Relaxed point defects in SiTe2 (I-42d)

Each is one defect in a periodic cell, named by the atoms that it adds and removes. Nearby atoms may have rearranged, and its site needn't be the most stable one. Unless it was free, the lattice is the bulk crystal's, which may come from another functional.

One Te vacancy (Si16Te31, charge +2), relaxed in r2SCAN+rVV10:
47
Lattice="-12.6783 0 0 0 -12.6783 0 -6.3392 -6.3392 9.9082" pbc="T T T"
Si -12.68 -6.39 0.121
Si -6.302 -6.373 0.06
Te -1.599 -1.642 0.997
Te -4.745 -11.092 1.244
Te -11.118 -4.753 1.202
Te -4.766 -4.752 1.225
Te -7.818 -1.512 1.214
Te -7.825 -7.992 1.28
Te -1.585 -7.865 1.486
Si -12.698 -3.153 2.32
Si -6.301 -3.146 2.417
Si -6.314 -9.577 2.517
Te -11.161 -14.223 3.517
Te -10.742 -8.107 3.51
Si -13.175 -8.64 3.619
Te -7.968 -4.603 3.626
Te -4.734 -14.273 3.661
Te -14.268 -4.618 3.654
Te -7.871 -11.121 3.786
Te -4.735 -8.107 3.826
Te -14.067 -10.991 3.856
Si -9.598 -15.75 4.816
Si -3.153 -15.779 4.899
Si -3.259 -9.757 5.034
Si -9.405 -9.626 5.092
Te -11.156 -4.686 5.999
Te -14.288 -8.091 6.124
Te -4.671 -4.762 6.062
Te -8.024 -14.316 6.158
Te -14.342 -14.227 6.201
Te -11.016 -11.087 6.326
Te -7.931 -7.753 6.278
Te -4.8 -11.179 6.366
Si -15.745 -6.217 7.312
Si -9.602 -6.085 7.338
Si -9.505 -12.76 7.475
Si -15.921 -12.795 7.551
Te -7.759 -17.525 8.546
Te -11.08 -7.735 8.547
Te -14.199 -17.396 8.606
Te -11.081 -14.265 8.722
Te -14.303 -11.258 8.745
Te -7.918 -11.261 8.706
Te -17.487 -14.34 8.818
Si -6.839 -7.189 8.782
Te -17.079 -7.71 8.914
Si -12.644 -18.944 9.877

One Te vacancy (Si16Te31, charge -2), loosely relaxed in r2SCAN+rVV10:
47
Lattice="-12.6783 0 0 0 -12.6783 0 -6.3392 -6.3392 9.9082" pbc="T T T"
Si -6.339 -6.354 0.005
Si -0.053 -6.356 0.046
Si -12.347 -12.457 0.292
Te -1.448 -1.563 1.118
Te -4.848 -11.082 1.235
Te -4.818 -4.762 1.242
Te -11.166 -4.744 1.213
Te -7.865 -1.596 1.226
Te -7.876 -7.917 1.256
Te -1.528 -7.844 1.388
Si -12.513 -9.715 2.121
Si -12.722 -3.15 2.418
Si -6.378 -9.526 2.502
Si -6.334 -3.161 2.48
Te -14.266 -11.037 3.567
Te -11.144 -14.31 3.708
Te -4.725 -14.316 3.69
Te -8.012 -11.025 3.695
Te -11.163 -8.026 3.687
Te -14.262 -4.69 3.705
Te -7.933 -4.672 3.719
Te -4.791 -8.032 3.771
Si -9.544 -15.825 4.942
Si -15.798 -9.58 4.91
Si -9.552 -9.428 4.939
Si -15.835 -3.171 4.952
Te -14.298 -7.933 6.103
Te -8.013 -14.261 6.185
Te -14.328 -14.247 6.203
Te -11.047 -11.085 6.171
Te -4.687 -11.101 6.231
Te -10.992 -4.812 6.185
Te -4.665 -4.767 6.194
Te -7.983 -7.949 6.264
Si -9.521 -12.65 7.428
Si -15.863 -6.443 7.407
Si -15.894 -12.728 7.463
Si -9.419 -6.28 7.517
Te -17.511 -7.873 8.552
Te -11.103 -7.821 8.648
Te -14.367 -17.526 8.704
Te -17.492 -14.251 8.699
Te -11.065 -14.202 8.688
Te -14.294 -11.191 8.688
Te -7.919 -11.148 8.665
Te -7.869 -17.476 8.811
Si -12.704 -18.999 9.893

One Te vacancy (Si16Te31, charge +1, atomic moments summing to 0.5 μB), loosely relaxed in r2SCAN+rVV10:
47
Lattice="-12.6783 0 0 0 -12.6783 0 -6.3392 -6.3392 9.9082" pbc="T T T"
Si -6.282 -6.359 0.042
Si -12.703 -6.368 0.067
Te -1.638 -1.557 1.144
Te -11.191 -4.706 1.186
Te -4.771 -4.742 1.244
Te -7.808 -1.525 1.22
Te -4.733 -11.101 1.261
Te -7.781 -7.98 1.28
Te -1.544 -7.929 1.371
Si -12.76 -3.143 2.378
Si -6.281 -9.57 2.539
Si -6.308 -3.147 2.453
Te -10.712 -8.134 3.398
Te -11.178 -14.215 3.537
Si -13.17 -8.674 3.553
Te -7.97 -4.639 3.642
Te -4.737 -14.295 3.716
Te -14.272 -4.678 3.689
Te -7.822 -11.121 3.809
Te -14.124 -11.018 3.775
Te -4.709 -8.078 3.827
Si -9.597 -3.077 4.799
Si -3.165 -15.834 4.938
Si -15.863 -9.69 5.041
Si -9.413 -9.596 5.022
Te -11.127 -4.693 6.005
Te -14.227 -7.978 6.083
Te -4.671 -4.78 6.149
Te -14.342 -14.254 6.209
Te -8.047 -14.304 6.158
Te -11.029 -11.064 6.261
Te -7.969 -7.788 6.264
Te -4.72 -11.158 6.352
Si -9.523 -12.709 7.448
Si -15.744 -6.264 7.387
Si -9.602 -6.12 7.352
Si -15.883 -12.782 7.555
Te -7.774 -17.554 8.578
Te -11.097 -7.746 8.572
Te -14.225 -17.379 8.661
Te -11.079 -14.246 8.683
Te -14.281 -11.223 8.744
Te -7.934 -11.206 8.683
Te -17.482 -14.313 8.789
Te -17.125 -7.835 8.82
Si -6.892 -7.242 8.859
Si -12.651 -18.93 9.89

One Te vacancy (Si16Te31, charge -1, atomic moments summing to 0.6 μB), loosely relaxed in r2SCAN+rVV10:
47
Lattice="-12.6783 0 0 0 -12.6783 0 -6.3392 -6.3392 9.9082" pbc="T T T"
Si -6.333 -6.365 0.034
Si -0.026 -6.384 0.038
Si -12.543 -12.26 0.304
Te -4.853 -11.089 1.235
Te -11.174 -4.754 1.226
Te -7.866 -1.602 1.207
Te -1.449 -1.465 1.172
Te -1.483 -8.005 1.294
Te -7.875 -7.927 1.284
Te -4.809 -4.763 1.253
Si -12.617 -9.933 2.12
Si -12.692 -3.108 2.42
Si -6.362 -9.529 2.52
Si -6.328 -3.147 2.473
Te -11.165 -8.24 3.527
Te -14.345 -11.121 3.632
Te -11.101 -14.29 3.694
Te -4.74 -14.288 3.691
Te -7.921 -11.085 3.745
Te -4.756 -8 3.739
Te -14.244 -4.661 3.672
Te -7.918 -4.663 3.713
Si -9.53 -15.829 4.936
Si -15.791 -9.518 4.933
Si -9.533 -9.529 4.921
Si -3.17 -3.16 4.923
Te -11.01 -4.84 6.113
Te -14.34 -14.261 6.196
Te -8.02 -14.259 6.207
Te -11.051 -11.103 6.204
Te -8 -7.96 6.197
Te -14.285 -7.898 6.154
Te -4.672 -4.76 6.164
Te -4.658 -11.013 6.283
Si -15.848 -6.359 7.428
Si -15.864 -12.696 7.463
Si -9.537 -12.67 7.467
Si -9.465 -6.326 7.458
Te -14.286 -17.477 8.665
Te -7.974 -17.409 8.718
Te -17.456 -14.235 8.679
Te -11.074 -14.231 8.717
Te -14.255 -11.187 8.697
Te -7.915 -11.166 8.698
Te -11.083 -7.849 8.673
Te -17.504 -7.668 8.753
Si -12.698 -6.327 9.886

One Si vacancy (Si15Te32, charge -4), relaxed in r2SCAN+rVV10:
47
Lattice="-12.6783 0 0 0 -12.6783 0 -6.3392 -6.3392 9.9082" pbc="T T T"
Si -12.692 -6.368 0.038
Te -1.457 -1.666 1.019
Te -11.347 -11.124 1.094
Te -4.743 -11.074 1.221
Te -7.852 -7.961 1.217
Te -4.814 -4.736 1.211
Te -7.85 -1.545 1.231
Te -1.514 -7.89 1.336
Te -11.198 -4.799 1.286
Si -12.509 -9.503 2.417
Si -12.874 -3.172 2.363
Si -6.337 -9.568 2.474
Si -6.325 -3.129 2.466
Te -11.125 -14.364 3.544
Te -14.22 -10.967 3.647
Te -4.715 -14.345 3.722
Te -7.998 -11.053 3.657
Te -7.91 -4.641 3.708
Te -4.788 -8.035 3.753
Te -11.09 -7.912 3.842
Te -14.251 -4.761 3.819
Si -9.597 -3.145 4.911
Si -15.806 -9.532 4.965
Si -9.465 -9.443 4.956
Si -15.853 -3.241 4.987
Te -14.263 -7.922 6.075
Te -11.101 -4.774 6.063
Te -8.001 -14.316 6.178
Te -14.358 -14.223 6.169
Te -10.985 -11.097 6.173
Te -4.722 -11.065 6.23
Te -7.997 -7.89 6.275
Te -4.633 -4.782 6.343
Si -15.906 -12.688 7.437
Si -9.481 -12.698 7.413
Si -15.82 -6.495 7.532
Si -9.482 -6.153 7.482
Te -11.126 -7.826 8.545
Te -14.176 -17.519 8.608
Te -17.461 -14.249 8.669
Te -11.076 -14.203 8.682
Te -14.311 -11.164 8.7
Te -7.924 -11.172 8.675
Te -7.944 -17.606 8.833
Te -17.38 -7.698 8.872
Si -12.684 -12.678 9.905
Si -12.617 -6.33 9.879

One Si vacancy (Si15Te32, charge -3, atomic moments summing to 0.6 μB), relaxed in r2SCAN+rVV10:
47
Lattice="-12.6783 0 0 0 -12.6783 0 -6.3392 -6.3392 9.9082" pbc="T T T"
Si -0.023 -6.35 0.021
Si -6.349 -6.325 0.013
Te -1.651 -1.589 0.973
Te -11.401 -11.245 1.131
Te -4.753 -11.091 1.237
Te -7.847 -7.96 1.224
Te -11.228 -4.709 1.226
Te -7.838 -1.568 1.226
Te -1.497 -7.917 1.306
Te -4.811 -4.752 1.255
Si -12.817 -3.01 2.306
Si -12.532 -9.542 2.425
Si -6.335 -9.566 2.482
Si -6.323 -3.133 2.488
Te -11.083 -14.26 3.562
Te -7.982 -11.074 3.657
Te -14.239 -10.967 3.686
Te -7.929 -4.663 3.691
Te -14.227 -4.63 3.699
Te -4.757 -14.313 3.755
Te -4.796 -8.02 3.754
Te -11.082 -7.932 3.781
Si -9.466 -9.462 4.926
Si -9.61 -3.17 4.882
Si -15.812 -9.495 4.979
Si -15.852 -3.192 4.974
Te -14.265 -7.828 6.014
Te -11.058 -4.774 6.145
Te -8.042 -14.374 6.212
Te -14.347 -14.222 6.186
Te -10.985 -11.094 6.167
Te -7.982 -7.915 6.237
Te -4.698 -11.047 6.253
Te -4.608 -4.774 6.307
Si -9.51 -12.711 7.42
Si -15.883 -12.674 7.459
Si -15.789 -6.449 7.522
Si -9.489 -6.274 7.502
Te -14.175 -17.481 8.628
Te -7.933 -11.179 8.644
Te -11.18 -7.877 8.551
Te -17.445 -14.231 8.696
Te -11.103 -14.202 8.691
Te -14.292 -11.136 8.707
Te -17.255 -7.795 8.824
Te -7.845 -17.881 9.005
Si -12.634 -6.327 9.883

One interstitial Te atom (Si16Te33, charge -2), relaxed in r2SCAN+rVV10:
49
Lattice="-12.6783 0 0 0 -12.6783 0 -6.3392 -6.3392 9.9082" pbc="T T T"
Si -12.753 -0.115 0.125
Si -12.577 -6.107 0.209
Te -10.709 -4.343 0.665
Te -1.696 -8.391 0.762
Te -4.788 -11.036 1.086
Te -7.854 -7.817 1.095
Te -4.775 -4.735 1.18
Te -7.912 -1.588 1.164
Te -11.244 -11.185 1.335
Te -1.43 -1.785 1.414
Si -6.334 -9.445 2.31
Si -12.37 -3.486 2.315
Si -12.861 -9.522 2.364
Si -6.374 -3.185 2.385
Te -13.798 -5.722 2.52
Te -7.913 -11.01 3.495
Te -4.819 -14.292 3.594
Te -11.189 -7.961 3.559
Te -4.78 -7.923 3.587
Te -7.9 -4.736 3.653
Te -11.077 -14.466 3.754
Te -14.294 -10.983 3.862
Si -9.549 -9.521 4.715
Si -3.293 -9.443 4.94
Te -14.095 -4.218 4.947
Si -9.421 -3.205 4.96
Si -3.488 -15.652 5.244
Te -10.959 -11.168 6.004
Te -7.979 -8.025 6.013
Te -14.516 -7.761 6.128
Te -7.873 -14.312 6.183
Te -14.59 -13.902 6.19
Te -4.877 -10.92 6.217
Te -10.91 -4.825 6.238
Te -5.034 -4.574 6.42
Si -9.405 -12.662 7.333
Si -9.486 -6.555 7.386
Si -16.031 -6.164 7.415
Si -15.978 -12.376 7.549
Te -11.129 -14.159 8.46
Te -14.074 -10.953 8.5
Te -7.896 -11.135 8.566
Te -11.229 -7.953 8.567
Te -17.52 -7.79 8.589
Te -8.074 -17.706 8.779
Te -14.378 -17.459 8.77
Te -17.452 -14.024 8.75
Si -12.634 -12.596 9.755
Si -12.706 -6.336 9.854

One interstitial Te atom (Si16Te33, charge -1, atomic moments summing to 0.5 μB), loosely relaxed in r2SCAN+rVV10:
49
Lattice="-12.6783 0 0 0 -12.6783 0 -6.3392 -6.3392 9.9082" pbc="T T T"
Si -12.66 -6.245 0.127
Si -12.724 -0.077 0.098
Te -10.789 -4.504 0.665
Te -1.595 -8.302 0.794
Te -4.811 -11.052 1.119
Te -7.873 -7.827 1.097
Te -4.793 -4.733 1.164
Te -7.908 -1.566 1.195
Te -11.193 -11.17 1.316
Te -1.444 -1.74 1.358
Si -12.399 -3.423 2.229
Si -6.353 -9.443 2.323
Si -12.779 -9.517 2.39
Si -6.375 -3.186 2.386
Te -13.847 -5.515 2.657
Te -7.921 -11.003 3.526
Te -4.81 -14.305 3.601
Te -11.159 -7.952 3.606
Te -4.778 -7.914 3.567
Te -7.904 -4.743 3.64
Te -11.1 -14.486 3.72
Te -14.315 -10.971 3.776
Si -9.537 -9.517 4.766
Si -3.288 -9.434 4.917
Si -9.425 -3.217 4.94
Te -14.032 -4.176 5.059
Si -3.497 -15.655 5.246
Te -10.991 -11.155 6.018
Te -7.967 -8.033 6.071
Te -14.482 -7.788 6.12
Te -7.905 -14.289 6.151
Te -14.564 -13.901 6.162
Te -4.87 -10.93 6.177
Te -10.891 -4.828 6.247
Te -5.015 -4.629 6.385
Si -9.463 -12.686 7.328
Si -9.47 -6.541 7.415
Si -16.007 -6.205 7.411
Si -15.966 -12.367 7.518
Te -11.153 -14.185 8.483
Te -14.104 -10.949 8.524
Te -7.928 -11.174 8.584
Te -11.215 -7.946 8.581
Te -17.502 -7.817 8.609
Te -17.424 -14.052 8.678
Te -8.052 -17.668 8.772
Te -14.382 -17.472 8.77
Si -12.657 -12.604 9.76
Si -12.705 -6.339 9.855

One interstitial Si atom (Si17Te32, charge +4), relaxed in r2SCAN+rVV10:
49
Lattice="-12.6783 0 0 0 -12.6783 0 -6.3392 -6.3392 9.9082" pbc="T T T"
Si -3.153 -3.185 0.021
Si -6.31 -12.696 0.112
Si -12.653 -6.314 0.128
Te -4.744 -11.073 1.222
Te -1.584 -7.885 1.248
Te -7.795 -7.81 1.242
Te -11.134 -4.666 1.249
Te -7.827 -1.672 1.224
Te -11.252 -11.186 1.266
Te -4.713 -4.84 1.403
Te -1.605 -1.558 1.43
Si -6.341 -9.528 2.44
Si -12.709 -9.469 2.47
Si -12.691 -3.28 2.627
Si -6.295 -3.095 2.597
Te -7.977 -11.07 3.585
Te -11.085 -7.93 3.637
Te -14.236 -11.011 3.746
Te -4.791 -8.008 3.729
Te -7.877 -4.7 3.734
Te -11.132 -14.32 3.767
Te -4.699 -14.268 3.795
Te -14.314 -4.774 3.814
Si -9.506 -9.493 4.825
Si -9.485 -15.841 4.952
Si -3.2 -9.522 4.966
Si -15.834 -15.843 5.061
Te -7.965 -14.197 6.14
Te -11.087 -11.019 6.101
Te -7.906 -7.96 6.068
Te -4.71 -11.174 6.159
Te -14.372 -7.941 6.21
Te -11.013 -4.787 6.157
Te -14.278 -14.274 6.268
Te -4.722 -4.713 6.286
Si -9.589 -12.629 7.291
Si -9.406 -6.377 7.292
Si -15.846 -12.699 7.457
Si -15.877 -6.345 7.459
Te -7.854 -11.043 8.496
Te -11.128 -7.975 8.5
Te -14.122 -17.575 8.618
Te -11 -14.186 8.644
Te -8.015 -17.491 8.66
Te -17.546 -14.172 8.66
Te -14.28 -11.1 8.655
Te -17.441 -7.898 8.698
Si -12.667 -12.679 9.761
Si -6.38 -6.32 9.798

One interstitial Si atom (Si17Te32, charge +2), relaxed in r2SCAN+rVV10:
49
Lattice="-12.6783 0 0 0 -12.6783 0 -6.3392 -6.3392 9.9082" pbc="T T T"
Si -6.384 -0.071 0.031
Si -12.627 -6.242 0.051
Si -3.171 -3.185 0.971
Te -4.881 -11.123 1.227
Te -10.97 -10.946 1.189
Te -8.048 -8.087 1.168
Te -1.447 -7.883 1.247
Te -11.003 -4.67 1.175
Te -7.997 -1.646 1.165
Te -5.169 -5.105 1.408
Te -1.188 -1.24 1.409
Si -6.438 -9.563 2.468
Si -12.58 -9.459 2.47
Si -6.537 -3.211 2.469
Si -12.489 -3.117 2.468
Te -4.656 -14.384 3.32
Te -14.344 -4.637 3.34
Te -14.222 -10.997 3.632
Te -4.819 -8.023 3.666
Te -7.95 -11.093 3.783
Te -11.05 -7.928 3.767
Te -11.053 -14.326 3.906
Te -7.932 -4.698 3.908
Si -3.15 -3.163 4.805
Si -3.171 -9.51 4.863
Si -9.508 -9.509 4.982
Si -9.51 -15.856 5.155
Te -14.308 -7.894 6.04
Te -14.331 -14.264 6.064
Te -4.715 -11.118 6.051
Te -4.651 -4.718 6.08
Te -11.088 -11.051 6.223
Te -7.925 -7.974 6.221
Te -7.985 -14.199 6.311
Te -11.023 -4.837 6.343
Si -15.909 -12.713 7.298
Si -15.795 -6.323 7.3
Si -9.599 -12.621 7.507
Si -9.401 -6.39 7.508
Te -14.293 -11.219 8.529
Te -17.421 -7.823 8.51
Te -14.184 -17.545 8.586
Te -17.545 -14.145 8.585
Te -7.894 -17.416 8.676
Te -11.072 -14.277 8.691
Te -8.011 -11.036 8.795
Te -11.015 -7.967 8.787
Si -18.788 -18.814 9.765
Si -12.899 -12.899 9.755

Te in place of one Si atom (Si15Te33, charge +2), relaxed in r2SCAN+rVV10:
48
Lattice="-12.6783 0 0 0 -12.6783 0 -6.3392 -6.3392 9.9082" pbc="T T T"
Si -12.688 -6.267 0.037
Si -6.402 -0.109 0.019
Si -6.32 -6.262 0.091
Te -4.889 -11.144 1.19
Te -1.523 -7.962 1.156
Te -7.885 -7.916 1.196
Te -11.126 -4.766 1.334
Te -7.903 -1.648 1.328
Te -1.492 -1.607 1.277
Te -10.951 -10.934 1.353
Te -4.813 -4.745 1.421
Si -6.398 -9.547 2.419
Si -12.668 -9.474 2.456
Si -12.604 -3.117 2.549
Si -6.344 -3.136 2.62
Te -14.271 -11.117 3.541
Te -4.779 -8.005 3.601
Te -7.911 -11.097 3.712
Te -11.05 -7.983 3.689
Te -4.701 -14.286 3.841
Te -11.088 -14.2 3.771
Te -7.943 -4.669 3.829
Te -14.17 -4.623 3.816
Si -3.052 -9.457 4.721
Si -9.532 -9.584 4.911
Si -9.484 -15.718 4.971
Si -15.831 -15.839 5.09
Te -14.137 -7.914 5.867
Te -8.04 -7.938 6.093
Te -7.959 -14.165 6.233
Te -11.062 -11.095 6.206
Te -4.683 -4.879 6.194
Te -14.312 -14.21 6.297
Te -4.539 -10.818 6.338
Te -10.98 -4.513 6.509
Si -15.827 -6.652 7.209
Si -9.7 -6.605 7.362
Si -9.495 -12.594 7.483
Si -15.757 -12.598 7.585
Te -17.39 -8.474 8.178
Te -8.519 -17.35 8.359
Te -14.446 -17.77 8.642
Te -17.438 -14.103 8.663
Te -11.064 -14.107 8.75
Te -7.917 -11.049 8.722
Te -11.241 -8.062 8.683
Te -14.2 -11.028 8.778
Te -6.211 -6.225 9.675

Te in place of one Si atom (Si15Te33, charge +1, atomic moments summing to 0.6 μB), loosely relaxed in r2SCAN+rVV10:
48
Lattice="-12.6783 0 0 0 -12.6783 0 -6.3392 -6.3392 9.9082" pbc="T T T"
Si -6.344 -6.33 0.042
Si -6.383 -0.043 0.025
Te -4.871 -11.113 1.233
Te -7.88 -7.949 1.229
Te -1.522 -7.879 1.211
Te -4.83 -4.76 1.303
Te -11.155 -4.732 1.25
Te -7.9 -1.612 1.289
Te -10.922 -10.784 1.374
Te -1.647 -1.676 1.391
Si -6.359 -9.514 2.493
Si -12.666 -9.414 2.497
Si -12.689 -3.2 2.537
Si -6.368 -3.174 2.535
Te -14.24 -11.066 3.579
Te -11.127 -14.309 3.741
Te -4.734 -7.977 3.673
Te -11.054 -7.917 3.738
Te -14.302 -4.715 3.737
Te -4.746 -14.326 3.759
Te -7.895 -11.033 3.796
Te -7.931 -4.702 3.787
Si -15.746 -9.486 4.828
Si -15.854 -15.859 5.015
Si -9.543 -15.837 4.974
Si -9.524 -9.499 4.982
Te -14.145 -7.936 5.991
Te -14.31 -14.252 6.21
Te -8.016 -14.248 6.206
Te -11.065 -11.084 6.195
Te -4.594 -10.991 6.216
Te -8.033 -7.874 6.196
Te -4.667 -4.85 6.199
Te -11.116 -4.712 6.219
Si -15.782 -6.534 7.289
Si -9.527 -12.64 7.447
Si -9.599 -6.323 7.426
Si -15.807 -12.666 7.471
Te -17.326 -8.307 8.212
Te -8.123 -17.314 8.571
Te -17.454 -14.173 8.623
Te -7.911 -11.105 8.644
Te -14.39 -17.632 8.683
Te -11.089 -14.177 8.696
Te -14.255 -11.128 8.725
Te -11.1 -7.885 8.712
Te -18.879 -6.331 9.835
Si -6.335 -12.635 9.889

Si in place of one Te atom (Si17Te31, charge -2), relaxed in r2SCAN+rVV10:
48
Lattice="-12.6783 0 0 0 -12.6783 0 -6.3392 -6.3392 9.9082" pbc="T T T"
Si -12.621 -12.379 0.039
Si -12.677 -6.797 0.166
Si -11.259 -10.77 1.124
Te -11.188 -4.909 1.117
Te -1.455 -1.531 1.089
Te -4.798 -11.063 1.179
Te -7.812 -7.883 1.221
Te -4.716 -4.724 1.212
Te -7.829 -1.551 1.173
Te -1.712 -7.855 1.633
Si -12.66 -3.181 2.306
Si -6.26 -3.111 2.399
Si -12.744 -9.596 2.48
Si -6.331 -9.512 2.459
Te -11.085 -14.317 3.55
Te -7.953 -11.044 3.625
Te -7.891 -4.65 3.58
Te -4.752 -14.242 3.697
Te -4.768 -8.025 3.749
Te -14.255 -4.575 3.664
Te -14.255 -11.1 3.843
Te -11.169 -8.048 3.806
Si -9.502 -3.152 4.822
Si -9.478 -9.508 4.932
Si -15.815 -15.722 4.967
Si -15.855 -9.552 5.024
Te -11.025 -4.754 6.04
Te -4.664 -4.76 6.033
Te -7.983 -14.272 6.087
Te -10.964 -11.103 6.219
Te -7.952 -7.952 6.214
Te -14.329 -7.872 6.159
Te -14.482 -14.146 6.342
Te -4.707 -10.993 6.352
Si -9.482 -12.745 7.426
Si -15.851 -6.284 7.39
Si -9.504 -6.305 7.353
Si -16.105 -12.708 7.848
Te -14.247 -17.414 8.6
Te -7.977 -17.413 8.575
Te -14.153 -11.104 8.569
Te -11.129 -7.814 8.568
Te -11.088 -14.217 8.679
Te -7.696 -11.474 8.682
Te -17.487 -7.689 8.666
Te -17.475 -15.044 9.325
Si -12.679 -18.957 9.836
Si -12.644 -12.602 9.879

Si in place of one Te atom (Si17Te31, charge -3, atomic moments summing to 0.5 μB), relaxed in r2SCAN+rVV10:
48
Lattice="-12.6783 0 0 0 -12.6783 0 -6.3392 -6.3392 9.9082" pbc="T T T"
Si -12.64 -12.404 0.093
Te -11.238 -4.848 1.088
Te -7.822 -1.54 1.15
Te -1.477 -1.527 1.133
Te -4.806 -11.057 1.176
Te -7.78 -7.863 1.221
Te -4.713 -4.697 1.155
Si -11.254 -10.937 1.302
Te -1.622 -7.856 1.498
Si -12.631 -3.148 2.349
Si -6.272 -3.122 2.372
Si -12.761 -9.596 2.484
Si -6.314 -9.494 2.47
Te -7.936 -4.639 3.539
Te -11.102 -14.232 3.638
Te -7.948 -11.013 3.635
Te -14.243 -4.598 3.645
Te -4.751 -14.266 3.67
Te -4.731 -8.009 3.738
Te -11.175 -8.019 3.782
Te -14.283 -11.081 3.878
Si -9.484 -3.095 4.814
Si -15.813 -15.762 4.931
Si -9.495 -9.473 4.929
Si -15.89 -9.557 5.066
Te -4.677 -4.783 5.989
Te -10.98 -4.718 6.047
Te -7.963 -14.232 6.1
Te -10.967 -11.088 6.192
Te -14.361 -7.872 6.201
Te -7.949 -7.941 6.215
Te -14.522 -14.165 6.306
Te -4.742 -11.002 6.404
Si -9.46 -12.687 7.436
Si -15.875 -6.257 7.414
Si -9.469 -6.276 7.365
Si -16.181 -12.787 7.885
Te -14.255 -17.382 8.621
Te -7.944 -17.391 8.58
Te -11.104 -14.216 8.597
Te -14.212 -11.152 8.572
Te -11.102 -7.797 8.553
Te -7.818 -11.368 8.744
Te -17.491 -7.682 8.69
Te -17.384 -15.381 9.44
Si -12.675 -18.947 9.808
Si -12.627 -12.607 9.837
Si -18.866 -13.191 9.852
